Relaxed structures from a DFT study of Na on Al's site in GaAl7N8 (Cm)

They can include metastable forms and reference structures, such as a clean host or a free molecule. Learned potentials proposed many of the starting structures, and made any amorphous part.

A periodic cell (27 Al, 4 Ga, 32 N and 1 Na atoms, charge +2), relaxed in r2SCAN:
64
Lattice="-5.0094 -6.2314 -5.3961 5.0094 -6.2314 5.3961 -5.0098 -6.2314 5.3975" pbc="T T T"
Al -5.001 -7.836 -2.624
Al -2.218 -3.202 -1.856
Al -7.525 -9.365 -1.794
N -4.388 -9.42 -1.834
Al -2.503 -9.373 -1.799
Al -2.482 -6.28 -1.776
N -4.293 -6.472 -1.669
N -6.965 -12.46 0.025
N -1.979 -12.462 0.009
N -1.885 -9.363 0.019
N -6.973 -9.315 0.008
Ga -5.004 -9.325 -0.024
Al -0.017 -9.148 -0.014
Al -4.978 -6.282 -0.003
N -1.967 -6.228 0.041
Ga -0.058 -6.123 -0.049
N -1.958 -3.118 0
Al -0.036 -3.133 0.041
N -4.493 -10.957 0.833
N 0.612 -7.629 0.823
Al -2.61 -10.889 0.882
Al -2.512 -7.793 0.912
Al -2.515 -4.686 0.919
N 0.608 -4.609 0.939
Al -7.209 -10.886 1.013
N -4.389 -7.791 0.963
N 0.589 -1.586 0.959
N 1.047 -10.065 1.455
Al -0.037 -7.712 2.539
N 1.025 -9.418 2.604
N -6.896 -14.078 2.693
Al -5.031 -14.04 2.742
N -1.904 -14.042 2.712
Na -0.314 -11.181 2.716
Al -4.769 -10.946 2.712
N -2.409 -10.897 2.695
Al -5.022 -7.801 2.681
N -1.893 -7.814 2.721
N -1.912 -4.686 2.714
Al -0.016 -4.701 2.707
N -6.695 -11.008 2.768
N -4.421 -15.617 3.631
N -4.412 -12.548 3.584
Al -2.559 -12.5 3.617
Al -2.605 -9.331 3.597
N 0.567 -6.301 3.586
N -4.386 -6.24 3.573
Al -2.482 -6.234 3.609
Al 2.455 -6.245 3.573
N -4.504 -9.286 3.66
Ga -5.141 -6.521 5.248
N -1.876 -12.437 5.384
N -1.976 -9.339 5.387
Al -0.04 -6.265 5.369
Ga -0.137 -9.377 5.723
Al -2.506 -13.955 6.271
N 0.6 -10.96 6.348
Al -2.525 -10.933 6.301
Al -2.532 -7.769 6.339
N 0.597 -7.772 6.316
Al 2.484 -7.814 6.336
N -1.907 -14.006 8.085
N -1.912 -10.936 8.1
Al -0.029 -10.926 8.147

A periodic cell (27 Al, 4 Ga, 32 N and 1 Na atoms, charge +4), relaxed in r2SCAN:
64
Lattice="-5.0094 -6.2314 -5.3961 5.0094 -6.2314 5.3961 -5.0098 -6.2314 5.3975" pbc="T T T"
Al -5.065 -7.791 -2.735
N -4.574 -6.045 -1.994
N -4.393 -9.285 -1.826
Al -2.496 -9.339 -1.803
Al -2.529 -6.188 -1.848
Al -5.022 -12.46 0.005
N -6.933 -12.445 0.036
N -7.014 -9.387 0.027
Ga -5.044 -9.352 -0.002
N -1.917 -9.358 0
N -1.98 -6.23 -0.043
N -1.839 -3.134 -0.005
Al -0.048 -9.367 0.083
Al 0.106 -3.142 0.115
Al -2.461 -10.946 0.826
Al -2.551 -7.801 0.818
N -4.413 -7.7 0.814
N -4.343 -10.942 0.891
N 0.609 -7.829 0.939
Al -2.475 -4.672 0.9
N 0.619 -1.594 0.934
Al -7.543 -10.915 0.973
N 0.601 -4.701 0.957
N 0.456 -10.962 1.178
Al -0.228 -7.346 2.455
N -0.161 -11.061 2.603
Al -4.94 -11.02 2.613
N -1.692 -11.02 2.628
Al -4.904 -7.653 2.6
N -1.926 -14.089 2.683
N -6.915 -13.995 2.706
N -6.854 -10.89 2.714
N -1.977 -7.793 2.682
N -1.897 -4.694 2.701
Al -0.005 -4.596 2.737
Al -5.005 -14.025 2.781
N -4.316 -12.469 3.548
Na 1.126 -9.615 3.533
Al -2.534 -15.613 3.614
Al -2.434 -12.547 3.587
N -4.505 -9.361 3.559
Al -2.48 -9.384 3.551
Al -6.503 -9.314 3.596
Al 2.505 -6.253 3.576
N -4.382 -6.203 3.614
Al -2.523 -6.193 3.65
N 0.584 -6.22 3.605
N -4.442 -15.605 3.67
Ga -5.025 -12.445 5.325
Al -0.054 -12.394 5.338
N -1.922 -12.478 5.388
N -2.031 -9.365 5.379
N 3.032 -6.287 5.366
Ga 4.952 -6.287 5.425
Ga -0.232 -9.341 5.859
Al -2.49 -14.038 6.305
Al -2.543 -10.977 6.321
N 0.614 -10.921 6.313
N 0.596 -7.766 6.333
Al 2.508 -7.831 6.284
Al -2.538 -7.745 6.322
N -1.827 -14.004 8.076
N -1.908 -10.908 8.09
Al -0.018 -10.915 8.167

A periodic cell (27 Al, 4 Ga, 32 N and 1 Na atoms, charge -1, atomic moments summing to 0.7 μB), relaxed in r2SCAN:
64
Lattice="-5.0094 -6.2314 -5.3961 5.0094 -6.2314 5.3961 -5.0098 -6.2314 5.3975" pbc="T T T"
Al -5 -7.807 -2.677
N -4.38 -9.386 -1.851
Al -2.491 -9.346 -1.813
Al -2.506 -6.257 -1.785
Al -2.439 -3.101 -1.785
N -4.327 -6.459 -1.659
N -6.945 -9.328 -0.013
Ga -5.005 -9.335 -0.018
N -1.909 -9.346 -0.011
Al -4.998 -6.268 0.02
N -1.938 -6.234 0.026
Ga -0.004 -6.232 0.007
N -1.889 -3.116 0.036
Al 0.004 -3.111 0.023
Al -7.479 -10.906 0.887
N -4.437 -10.934 0.889
Al -2.535 -10.899 0.904
Al -2.505 -7.801 0.909
N 0.615 -7.823 0.919
Al -2.507 -4.676 0.906
N 0.621 -4.643 0.923
N 0.613 -1.584 0.928
N -4.389 -7.786 0.96
N -6.893 -14.031 2.686
Al -5.012 -14.013 2.693
N -1.896 -14.027 2.704
N -6.908 -10.914 2.708
Al -4.965 -10.912 2.701
N -2.174 -10.9 2.695
Na 0.026 -10.896 2.714
Al -5.014 -7.792 2.711
N -1.897 -7.799 2.706
Al -0.002 -7.764 2.692
N -1.905 -4.673 2.702
Al -0.007 -4.675 2.692
N -4.383 -6.241 3.534
N -4.415 -15.561 3.553
Al -2.516 -15.575 3.591
N -4.415 -12.486 3.58
Al -2.508 -12.46 3.592
Al -2.552 -9.352 3.589
N -4.462 -9.329 3.626
Al -2.494 -6.236 3.597
N 0.598 -6.207 3.584
Al 2.499 -6.227 3.583
N 0.742 -9.096 3.703
Al -5.007 -15.562 5.354
N -1.905 -12.466 5.403
N -1.962 -9.345 5.391
Ga -0.008 -9.338 5.416
N -1.885 -6.251 5.386
Al 0.008 -6.234 5.383
N 3.046 -6.23 5.384
N -4.298 -17.09 6.05
Al -2.5 -14.02 6.299
Al -2.496 -10.91 6.294
N 0.61 -10.941 6.315
Al -2.504 -7.783 6.302
Al 2.512 -7.783 6.309
N 0.623 -7.735 6.331
N -1.886 -14.001 8.086
N -1.89 -10.908 8.089
Al 0.007 -10.906 8.096
Ga -0.005 -12.459 10.782

A periodic cell (27 Al, 4 Ga, 32 N and 1 Na atoms, charge +1, atomic moments summing to 0.7 μB), relaxed in r2SCAN:
64
Lattice="-5.0094 -6.2314 -5.3961 5.0094 -6.2314 5.3961 -5.0098 -6.2314 5.3975" pbc="T T T"
Al -4.996 -7.851 -2.628
Al -2.315 -3.184 -1.895
Al -7.511 -9.363 -1.788
N -4.378 -9.434 -1.842
Al -2.498 -9.367 -1.799
Al -2.479 -6.275 -1.782
N -4.281 -6.517 -1.645
Ga -0.048 -6.131 -0.051
Ga -0.102 -0.227 -0.105
N -1.967 -12.453 0.008
N -6.971 -12.441 0.031
N -1.884 -9.352 0.014
N -6.94 -9.309 -0.005
Ga -5.002 -9.33 -0.024
Al 0.003 -9.184 0.025
Al -4.976 -6.301 0.012
N -1.958 -6.223 0.035
N -1.969 -3.114 -0.024
Al -0.046 -3.123 0.02
N -4.466 -10.955 0.831
N 0.615 -7.631 0.822
Al -2.591 -10.881 0.888
Al -2.505 -7.789 0.912
Al -2.51 -4.68 0.908
N 0.609 -4.601 0.925
Al -7.318 -10.849 1.011
N -4.379 -7.795 0.981
N 0.595 -1.589 0.956
N 0.939 -10.148 1.44
Al -0.011 -7.756 2.55
N -6.889 -14.075 2.687
Al -5.026 -14.05 2.736
N -1.902 -14.041 2.699
Al -4.797 -10.934 2.698
N -2.399 -10.899 2.7
N 0.935 -9.439 2.676
Al -5.019 -7.794 2.701
N -1.886 -7.804 2.718
N -1.905 -4.683 2.702
Al -0.007 -4.712 2.698
Na -0.31 -11.18 2.833
N -6.719 -10.99 2.753
N -4.412 -15.616 3.638
N -4.422 -12.542 3.568
Al -2.567 -12.501 3.611
Al -2.596 -9.326 3.59
N 0.575 -6.307 3.587
N -4.375 -6.224 3.588
Al -2.474 -6.23 3.609
Al 2.471 -6.247 3.572
N -4.486 -9.289 3.655
N -1.878 -12.442 5.381
N -1.964 -9.339 5.381
Al -0.044 -6.248 5.373
Ga -0.107 -9.38 5.656
Al -2.509 -13.976 6.281
N 0.603 -10.962 6.343
Al -2.52 -10.93 6.296
Al -2.522 -7.769 6.331
N 0.599 -7.77 6.306
Al 2.489 -7.807 6.319
N -1.883 -13.993 8.083
N -1.906 -10.93 8.096
Al -0.022 -10.919 8.144

A periodic cell (27 Al, 4 Ga, 32 N and 1 Na atoms, charge +1, atomic moments summing to 2.1 μB), relaxed in r2SCAN:
64
Lattice="-5.0094 -6.2314 -5.3961 5.0094 -6.2314 5.3961 -5.0098 -6.2314 5.3975" pbc="T T T"
Al -5.022 -7.848 -2.71
Al -7.517 -9.351 -1.81
N -4.373 -9.372 -1.833
Al -2.482 -9.353 -1.812
Al -2.458 -6.258 -1.786
Al -2.413 -3.092 -1.78
N -4.328 -6.477 -1.659
N -6.953 -9.332 -0.013
Ga -5.009 -9.34 -0.01
N -1.904 -9.347 -0.002
N -1.943 -6.234 0.019
Ga -0.002 -6.22 0.012
N -1.887 -3.113 0.027
Al 0.008 -3.122 0.02
Al -5.02 -6.255 0.061
Al -7.43 -10.91 0.88
N -4.434 -10.935 0.914
Al -2.545 -10.9 0.857
N -4.389 -7.785 0.942
Al -2.505 -7.797 0.907
N 0.615 -7.821 0.921
Al -2.498 -4.671 0.908
N 0.619 -4.643 0.929
N 0.617 -1.584 0.923
N -6.893 -14.03 2.694
Al -5.006 -14.016 2.694
N -1.898 -14.023 2.7
N -6.945 -10.91 2.706
Al -5.004 -10.908 2.707
N -2.175 -10.903 2.697
Na 0.051 -10.9 2.699
Al -5.008 -7.788 2.701
N -1.901 -7.798 2.701
Al -0.02 -7.726 2.676
N -1.896 -4.67 2.701
Al -0.003 -4.672 2.698
N -4.375 -6.235 3.535
N -4.408 -15.572 3.566
N -4.415 -12.471 3.574
Al -2.523 -12.502 3.619
N -4.456 -9.339 3.613
Al -2.559 -9.31 3.614
Al -2.484 -6.228 3.591
N 0.601 -6.21 3.598
Al 2.501 -6.224 3.581
N 0.726 -9.088 3.707
Al -5.024 -15.519 5.342
N -1.906 -12.463 5.403
N -1.962 -9.349 5.394
Ga -5.034 -6.28 5.352
N -1.889 -6.249 5.388
Al 0.007 -6.238 5.391
N 3.049 -6.23 5.388
Ga -0.024 -9.336 5.451
N -4.295 -17.104 6.016
Al -2.499 -14.02 6.305
Al -2.502 -10.909 6.307
N 0.615 -10.937 6.308
Al -2.497 -7.785 6.305
Al 2.507 -7.789 6.304
N 0.622 -7.74 6.33
N -1.885 -14.002 8.092
N -1.886 -10.908 8.094
Al 0.007 -10.906 8.091

A periodic cell (27 Al, 4 Ga, 32 N and 1 Na atoms, charge +3, atomic moments summing to 0.5 μB), relaxed in r2SCAN:
64
Lattice="-5.0094 -6.2314 -5.3961 5.0094 -6.2314 5.3961 -5.0098 -6.2314 5.3975" pbc="T T T"
Al -5.065 -7.796 -2.734
N -4.578 -6.059 -1.993
N -4.406 -9.297 -1.827
Al -2.507 -9.34 -1.798
Al -2.518 -6.196 -1.839
N -6.93 -12.45 0.028
Al -5.01 -12.451 0.022
N -7.019 -9.384 0.035
N -1.925 -9.35 0.01
Ga -5.045 -9.34 0
N -1.984 -6.219 -0.037
Ga -0.018 -6.236 -0.002
N -1.821 -3.122 0.013
Al -0.053 -9.362 0.091
Al -2.471 -10.94 0.831
Al -2.539 -7.783 0.838
N -4.412 -7.686 0.811
N -4.348 -10.924 0.908
Al -2.499 -4.657 0.895
N 0.624 -1.58 0.936
Al -7.525 -10.932 0.96
N 0.593 -7.851 1.012
N 0.614 -4.698 0.965
N 0.447 -10.974 1.171
N -0.196 -11.101 2.584
Al -4.931 -11.031 2.638
N -1.721 -11.033 2.627
Al -4.899 -7.64 2.597
N -1.927 -14.081 2.693
N -6.928 -13.995 2.719
N -6.836 -10.895 2.712
N -2.013 -7.781 2.686
Al -0.184 -7.537 2.654
N -1.915 -4.674 2.699
Al -0.019 -4.625 2.73
Al -5.019 -14.039 2.765
Na 1.241 -9.779 3.289
Al -2.542 -15.605 3.616
Al -2.457 -12.552 3.605
N -4.337 -12.485 3.587
N -4.513 -9.358 3.565
Al -2.477 -9.373 3.572
Al -6.488 -9.302 3.617
N -4.389 -6.173 3.59
Al -2.524 -6.184 3.632
N 0.58 -6.191 3.623
Al 2.497 -6.243 3.582
N -4.446 -15.596 3.685
Al -0.054 -12.368 5.341
N -1.927 -12.477 5.401
N -2.062 -9.359 5.396
N 3.034 -6.278 5.37
Ga 4.955 -6.285 5.403
Al -4.883 -9.373 5.527
Ga -0.143 -9.258 5.514
Al -2.503 -14.034 6.32
Al -2.52 -10.95 6.329
N 0.595 -10.87 6.28
Al -2.521 -7.761 6.326
Al 2.493 -7.82 6.292
N 0.593 -7.734 6.371
N -1.822 -14 8.083
N -1.913 -10.904 8.104
Al -0.024 -10.869 8.114

A periodic cell (55 Al, 8 Ga, 64 N and 1 Na atoms, charge -2), relaxed in r2SCAN:
128
Lattice="-10.0192 -6.2314 0.0014 10.0192 -6.2314 -0.0014 -0.0004 -6.2314 10.7936" pbc="T T T"
Ga -0.005 -12.462 0.01
Ga 4.991 -9.357 0.001
Al 0.008 -9.35 0.005
Al -5.003 -6.231 0.008
Ga 0.013 -6.231 0.001
N 3.103 -6.231 0.002
Al 0.008 -3.112 0.005
Ga 4.992 -3.106 0.001
Al -2.515 -10.894 0.9
N 0.612 -10.872 0.916
Al 2.52 -10.887 0.909
Al -7.499 -7.808 0.91
N -4.363 -7.754 0.904
Al -2.487 -7.79 0.904
N 0.624 -7.823 0.924
Al 2.527 -7.792 0.914
N 5.613 -7.759 0.913
Al 7.504 -7.8 0.899
N -4.363 -4.708 0.904
Al -2.487 -4.672 0.904
Al 2.527 -4.67 0.914
N 5.613 -4.703 0.913
N 0.624 -4.639 0.925
N 0.612 -1.59 0.916
N 3.203 -10.682 2.565
N -6.816 -8.016 2.565
Al -4.991 -10.908 2.71
N -1.93 -10.862 2.674
Al -0.019 -10.904 2.702
Al 4.999 -10.887 2.686
Al -5.02 -7.808 2.687
N -1.89 -7.784 2.701
Al 0.009 -7.792 2.705
Al 5.028 -7.786 2.709
N 8.089 -7.833 2.672
Al 10 -7.79 2.701
N 3.125 -7.744 2.707
N -1.89 -4.679 2.701
Al 0.009 -4.671 2.705
N 3.126 -4.72 2.707
Al -2.393 -12.463 3.595
N 0.265 -12.463 3.601
Na 2.487 -12.466 3.582
Al -7.476 -9.361 3.574
N -4.393 -9.354 3.612
Al 7.508 -9.355 3.594
Al -2.511 -9.339 3.595
N 0.63 -9.341 3.559
Al 2.543 -9.336 3.573
N 5.626 -9.34 3.611
N -4.396 -6.232 3.555
Al -2.506 -6.231 3.596
N 0.595 -6.231 3.599
Al 2.502 -6.232 3.602
N 5.682 -6.231 3.556
N 0.63 -3.122 3.559
Ga -4.989 -12.462 5.382
N -1.941 -12.462 5.447
Al -0.02 -12.463 5.398
Ga 4.98 -12.463 5.405
N -6.91 -9.353 5.404
Ga 0.01 -9.355 5.391
Al 5.016 -9.355 5.395
Ga -10.009 -9.338 5.392
Al -5.003 -9.338 5.397
N -1.945 -9.35 5.399
N 3.109 -9.342 5.402
N 8.075 -9.344 5.398
N -1.894 -6.231 5.398
Al 0.01 -6.231 5.396
N 3.066 -6.232 5.401
N 3.127 -12.463 5.651
Al -2.512 -14.022 6.311
N 0.611 -13.99 6.33
Al 2.518 -14.016 6.324
Al -7.505 -10.902 6.3
N -4.404 -10.868 6.327
Al -2.512 -10.903 6.312
N 0.611 -10.935 6.33
Al 2.518 -10.909 6.323
N 5.648 -10.86 6.328
Al 7.523 -10.905 6.299
N -4.371 -7.833 6.329
Al -2.496 -7.789 6.3
N 0.617 -7.755 6.322
Al 2.514 -7.793 6.299
N 5.616 -7.825 6.325
N 0.617 -4.707 6.321
N 3.11 -14.05 8.131
N -1.899 -14.019 8.105
Al 0.002 -14.019 8.098
N -6.907 -10.908 8.096
Al -5.008 -10.901 8.101
N -1.898 -10.906 8.105
Al 0.002 -10.907 8.098
N 3.11 -10.876 8.13
Al 5.004 -10.9 8.091
N 8.125 -10.909 8.098
Al -5.016 -7.794 8.092
N -1.894 -7.785 8.099
Al 0.004 -7.786 8.098
N 3.112 -7.787 8.095
Al 5.012 -7.793 8.099
Al 0.004 -4.677 8.097
Al -2.49 -15.578 8.994
N 0.584 -15.581 8.993
Al 2.489 -15.586 8.984
Al -7.499 -12.463 8.997
N -4.415 -12.463 8.993
Al -2.511 -12.463 8.992
N 0.631 -12.463 8.956
Al 2.534 -12.463 8.987
N 5.598 -12.463 8.989
Al 7.501 -12.463 8.985
N -4.382 -9.346 8.959
Al -2.49 -9.347 8.994
N 0.584 -9.344 8.993
Al 2.489 -9.341 8.983
N 5.637 -9.347 8.957
N 0.622 -6.231 8.959
N -1.899 -15.577 10.788
N 3.044 -15.566 10.754
N -6.91 -12.463 10.786
N -1.939 -12.463 10.787
Al 5.003 -12.462 10.79
N 8.05 -12.463 10.786
N 3.044 -9.36 10.754
N -1.899 -9.348 10.788

A periodic cell (56 Al, 8 Ga and 64 N atoms), relaxed in r2SCAN:
128
Lattice="-10.0192 -6.2314 0.0014 10.0192 -6.2314 -0.0014 -0.0004 -6.2314 10.7936" pbc="T T T"
N -1.901 -9.347 0.003
Al 0.007 -9.347 0.001
Ga 5.007 -9.346 0.001
N -6.91 -6.232 0.004
Al -5.003 -6.231 0.002
Ga -0.003 -6.231 0.002
N 3.109 -6.232 0.002
Al 5.016 -6.231 0.001
Ga 10.017 -6.231 0
N -1.901 -3.116 0.003
Al 0.007 -3.115 0.001
Ga 5.007 -3.115 0.001
Al -2.501 -10.902 0.907
N 0.614 -10.872 0.925
Al 2.508 -10.909 0.906
Al -7.511 -7.786 0.907
N -4.395 -7.756 0.925
Al -2.501 -7.793 0.907
N 0.614 -7.821 0.924
Al 2.508 -7.786 0.906
N 5.624 -7.756 0.924
Al 7.518 -7.793 0.905
N -4.395 -4.706 0.925
Al -2.501 -4.671 0.907
Al 2.508 -4.677 0.906
N 5.624 -4.706 0.924
N 0.614 -4.64 0.925
N 0.614 -1.59 0.924
Al -5.006 -10.907 2.703
N -1.897 -10.902 2.701
Al 0.003 -10.902 2.703
N 3.112 -10.909 2.701
Al -10.016 -7.792 2.704
N -6.907 -7.786 2.702
Al -5.006 -7.787 2.704
N -1.897 -7.794 2.701
Al 0.003 -7.792 2.703
N 3.112 -7.786 2.701
Al 5.013 -7.786 2.702
N 8.122 -7.794 2.7
Al -5.006 -4.676 2.703
N -1.897 -4.67 2.701
Al 0.003 -4.671 2.703
N 3.112 -4.678 2.701
Al -2.488 -12.463 3.598
N 0.592 -12.463 3.597
Al 2.497 -12.463 3.593
Al -7.497 -9.348 3.598
N -4.417 -9.347 3.597
Al -2.513 -9.347 3.594
N 0.626 -9.347 3.563
Al 2.522 -9.348 3.597
N 5.602 -9.347 3.596
Al 7.506 -9.348 3.592
N -4.384 -6.231 3.564
Al -2.488 -6.232 3.598
N 0.592 -6.231 3.597
Al 2.497 -6.232 3.593
N 5.635 -6.231 3.562
N 0.626 -3.115 3.563
N -1.901 -12.463 5.4
Al 0.007 -12.462 5.398
N 3.052 -12.463 5.395
Ga 5.006 -12.462 5.398
N -6.911 -9.347 5.401
Al -5.003 -9.347 5.399
N -1.957 -9.347 5.395
Ga -0.003 -9.347 5.399
N 3.109 -9.347 5.399
Al 5.016 -9.347 5.397
N 8.062 -9.348 5.394
Ga 10.016 -9.346 5.397
N -1.901 -6.232 5.4
Al 0.006 -6.231 5.398
N 3.053 -6.232 5.395
Ga 5.006 -6.231 5.398
Al -2.502 -14.018 6.303
N 0.614 -13.987 6.322
Al 2.508 -14.024 6.303
Al -7.511 -10.902 6.304
N -4.396 -10.872 6.322
Al -2.502 -10.908 6.304
N 0.614 -10.937 6.321
Al 2.508 -10.902 6.303
N 5.624 -10.872 6.321
Al 7.518 -10.909 6.302
N -4.396 -7.821 6.322
Al -2.502 -7.786 6.304
N 0.614 -7.756 6.322
Al 2.508 -7.793 6.303
N 5.623 -7.821 6.32
N 0.614 -4.705 6.321
Al -5.006 -14.023 8.1
N -1.898 -14.017 8.098
Al 0.003 -14.018 8.1
N 3.112 -14.025 8.097
Al -10.016 -10.908 8.101
N -6.907 -10.902 8.099
Al -5.007 -10.902 8.101
N -1.897 -10.909 8.098
Al 0.003 -10.907 8.1
N 3.112 -10.902 8.098
Al 5.013 -10.902 8.099
N 8.122 -10.909 8.097
Al -5.006 -7.792 8.1
N -1.898 -7.786 8.098
Al 0.003 -7.786 8.1
N 3.112 -7.794 8.097
Al -2.488 -15.579 8.995
N 0.592 -15.579 8.993
Al 2.497 -15.579 8.99
Al -7.497 -12.463 8.995
N -4.418 -12.463 8.994
Al -2.513 -12.463 8.991
N 0.625 -12.463 8.96
Al 2.522 -12.463 8.994
N 5.602 -12.463 8.993
Al 7.506 -12.463 8.989
N -4.384 -9.347 8.96
Al -2.488 -9.348 8.994
N 0.592 -9.347 8.993
Al 2.497 -9.348 8.99
N 5.635 -9.347 8.959
N 0.625 -6.231 8.96
N 3.052 -15.579 10.792
N -1.957 -12.463 10.792
N 8.062 -12.463 10.791
N 3.052 -9.347 10.791

A periodic cell (55 Al, 8 Ga, 64 N and 1 Na atoms, charge -1, atomic moments summing to 0.7 μB), relaxed in r2SCAN:
128
Lattice="-10.0192 -6.2314 0.0014 10.0192 -6.2314 -0.0014 -0.0004 -6.2314 10.7936" pbc="T T T"
Ga -0.003 -12.463 0.009
Al 0.011 -9.352 0.004
Ga -5.023 -9.338 0.001
Al -5.003 -6.231 0.006
Ga 0.011 -6.231 0.001
Al 5.01 -6.231 0
Ga -5.022 -3.124 0.002
Al 0.011 -3.11 0.004
Al -2.512 -10.896 0.9
N 0.615 -10.874 0.921
Al 2.517 -10.89 0.908
Al -7.503 -7.804 0.91
N -4.364 -7.754 0.903
Al -2.488 -7.791 0.9
N 0.622 -7.823 0.923
Al 2.522 -7.788 0.91
N 5.615 -7.76 0.915
Al 7.508 -7.799 0.9
N -4.362 -4.708 0.903
Al -2.487 -4.672 0.899
Al 2.522 -4.675 0.91
N 5.615 -4.702 0.914
N 0.621 -4.639 0.923
N 0.613 -1.589 0.92
N 3.204 -10.682 2.574
N -6.82 -8.007 2.577
Al -0.013 -14.015 2.707
Al -4.996 -10.912 2.707
N -1.923 -10.87 2.676
Al -0.014 -10.91 2.708
Al 5.006 -10.873 2.677
Al -5.017 -7.819 2.679
N -1.894 -7.787 2.698
Al 0.005 -7.791 2.701
Al 5.023 -7.783 2.706
N 8.096 -7.824 2.675
N 3.12 -7.745 2.702
N -1.895 -4.676 2.698
Al 0.005 -4.672 2.701
N 3.12 -4.718 2.701
N -4.403 -6.23 3.549
Al -2.411 -12.463 3.595
N 0.303 -12.463 3.621
Na 2.524 -12.457 3.614
Al -7.487 -9.369 3.565
N -4.395 -9.356 3.61
Al -2.513 -9.346 3.59
N 0.626 -9.34 3.56
Al 2.532 -9.324 3.564
N 5.625 -9.337 3.61
Al 7.508 -9.349 3.589
Al -2.494 -6.232 3.586
N 0.589 -6.231 3.6
Al 2.497 -6.231 3.593
N 5.671 -6.232 3.558
N 0.624 -3.124 3.559
N -1.953 -12.463 5.445
Al -0.048 -12.463 5.402
N -6.917 -9.354 5.396
N -1.954 -9.352 5.397
Al -5.006 -9.348 5.39
Ga -0.004 -9.348 5.386
N 3.102 -9.341 5.394
Al 5.014 -9.347 5.388
N 8.065 -9.343 5.396
Ga -4.947 -6.231 5.394
N -1.907 -6.232 5.395
Al 0.003 -6.232 5.394
N 3.057 -6.232 5.394
Ga 5.022 -6.231 5.38
Ga -0.005 -3.116 5.385
N 3.166 -12.463 5.727
Al 2.477 -14.088 6.34
Al -2.522 -14.022 6.313
N 0.603 -13.991 6.325
Al -7.509 -10.911 6.299
N -4.41 -10.867 6.326
Al -2.522 -10.904 6.313
N 0.604 -10.935 6.325
N 5.641 -10.862 6.323
Al 7.529 -10.902 6.302
Al 2.478 -10.839 6.342
N -4.378 -7.832 6.324
Al -2.49 -7.793 6.303
N 0.614 -7.755 6.32
Al 2.511 -7.784 6.298
N 5.609 -7.827 6.324
N 0.613 -4.707 6.319
N -1.905 -14.019 8.104
Al -0.01 -14.019 8.102
N 3.116 -14.034 8.112
N -6.915 -10.905 8.094
Al -5.014 -10.904 8.1
N -1.905 -10.907 8.103
Al -0.01 -10.906 8.102
N 3.116 -10.892 8.113
Al 5.018 -10.899 8.097
N 8.122 -10.91 8.097
Al -5.001 -7.795 8.099
N -1.898 -7.785 8.099
Al 0.001 -7.785 8.098
N 3.104 -7.79 8.093
Al 5.005 -7.791 8.099
Al 0.001 -4.678 8.097
Al -2.49 -15.579 8.998
N 0.586 -15.579 8.988
Al 2.487 -15.589 8.987
Al -7.5 -12.463 9.003
N -4.42 -12.463 8.991
Al -2.517 -12.463 8.994
N 0.626 -12.463 8.952
Al 2.521 -12.463 8.996
N 5.6 -12.463 8.988
Al 7.506 -12.463 8.991
N -4.383 -9.348 8.955
Al -2.49 -9.347 8.997
N 0.586 -9.347 8.988
Al 2.487 -9.338 8.988
N 5.637 -9.346 8.953
N 0.622 -6.232 8.957
N -1.894 -15.578 10.789
N 3.05 -15.561 10.754
N -6.91 -12.462 10.793
N -1.938 -12.463 10.786
N 3.106 -12.463 10.787
N 8.056 -12.463 10.789
N 3.049 -9.365 10.755
N -1.895 -9.348 10.788

A periodic cell (27 Al, 4 Ga, 32 N and 1 Na atoms, charge -1, net moment 1 μB), relaxed in HSE06:
64
Lattice="-5.0094 -6.2314 -5.3961 5.0094 -6.2314 5.3961 -5.0098 -6.2314 5.3975" pbc="T T T"
Al -5.062 -7.784 -2.689
Al -2.514 -9.402 -1.757
N -4.39 -9.335 -1.831
Na -2.507 -6.251 -1.816
N -4.718 -6.241 -1.794
Al -2.47 -3.114 -1.822
N -6.915 -12.452 0.007
Al -5.006 -12.451 0.002
N -1.945 -12.453 0.001
Ga 0.003 -12.449 0.005
N -6.962 -9.308 -0.03
Ga -5.023 -9.335 0.012
N -1.9 -9.336 0.014
Al 0.01 -9.338 0.016
Ga -0.01 -6.227 0.024
N -1.901 -3.117 0
Al 0 -3.119 0.007
N -1.872 -6.239 0.25
Al -7.499 -10.863 0.906
N -4.376 -10.93 0.896
Al -2.502 -10.895 0.908
N 0.612 -10.869 0.922
N -4.401 -7.762 0.942
N 0.629 -7.831 0.938
Al -2.488 -4.681 0.93
N 0.628 -4.62 0.938
N 0.607 -1.58 0.928
Al -2.493 -7.778 0.956
N -6.776 -14.297 2.536
N -6.81 -10.7 2.569
Al -4.891 -14.02 2.693
N -1.958 -14.047 2.67
Al -5.001 -10.879 2.688
N -1.931 -10.869 2.686
Al -0.018 -10.909 2.709
Al -5.01 -7.785 2.718
Al 0.003 -7.794 2.707
Al -0.007 -4.663 2.702
N -1.897 -4.644 2.742
N -1.892 -7.811 2.758
N -4.409 -15.588 3.612
Al -2.517 -15.572 3.598
N -4.376 -12.451 3.567
Al -2.419 -12.455 3.608
Al -2.518 -9.351 3.602
N -4.4 -9.328 3.622
N 0.63 -9.348 3.561
N -4.376 -6.226 3.57
Al -2.477 -6.223 3.592
N 0.588 -6.222 3.597
Al 2.49 -6.228 3.605
N -1.935 -12.456 5.446
Al -0.016 -12.464 5.405
N -1.94 -9.368 5.392
Ga 0.011 -9.358 5.387
Al -2.523 -7.795 6.223
Al -2.501 -14.014 6.324
Al -2.506 -10.906 6.321
N 0.611 -10.93 6.33
N 0.627 -7.755 6.286
Al 2.511 -7.795 6.274
N -1.896 -13.974 8.118
N -1.891 -10.915 8.117
Al 0.012 -10.907 8.106
